Relaxed structures from a DFT study of gaseous ZrF2(OH)2; name: difluorodihydroxozirconium

They can include metastable forms and fragments. An ion may have rearranged or come apart. Learned potentials proposed many of the starting structures.

The neutral form of ZrF2(OH)2 (2 F, 2 H, 2 O and 1 Zr atoms, singlet), relaxed in ωB97X-D3(BJ):
7
pbc="F F F"
Zr 0.299 0.373 0.034
F 2.207 0.281 -0.147
F -0.2 2.193 0.38
O -0.24 -0.717 1.514
H -0.57 -1.336 2.157
O -0.515 -0.204 -1.601
H -0.981 -0.589 -2.337

The cation of ZrF2(OH)2 (2 F, 2 H, 2 O and 1 Zr atoms, charge +1, doublet), relaxed in ωB97X-D3(BJ):
7
pbc="F F F"
Zr 0.124 0.64 -0.121
F 1.94 0.929 -0.454
F -0.851 2.203 0.185
O 0.006 -0.729 1.684
H 0.537 -1.465 2.063
O -0.665 -0.553 -1.318
H -1.092 -1.025 -2.039

The anion of ZrF2(OH)2 (2 F, 2 H, 2 O and 1 Zr atoms, charge -1, doublet), relaxed in ωB97X-D3(BJ):
7
pbc="F F F"
Zr 0.509 0.302 -0.039
F 2.47 0.266 0.309
F 0.445 2.268 -0.338
O 0.023 -0.888 1.531
H -0.86 -1.264 1.519
O -1.169 -0.141 -1.078
H -1.418 -0.543 -1.905
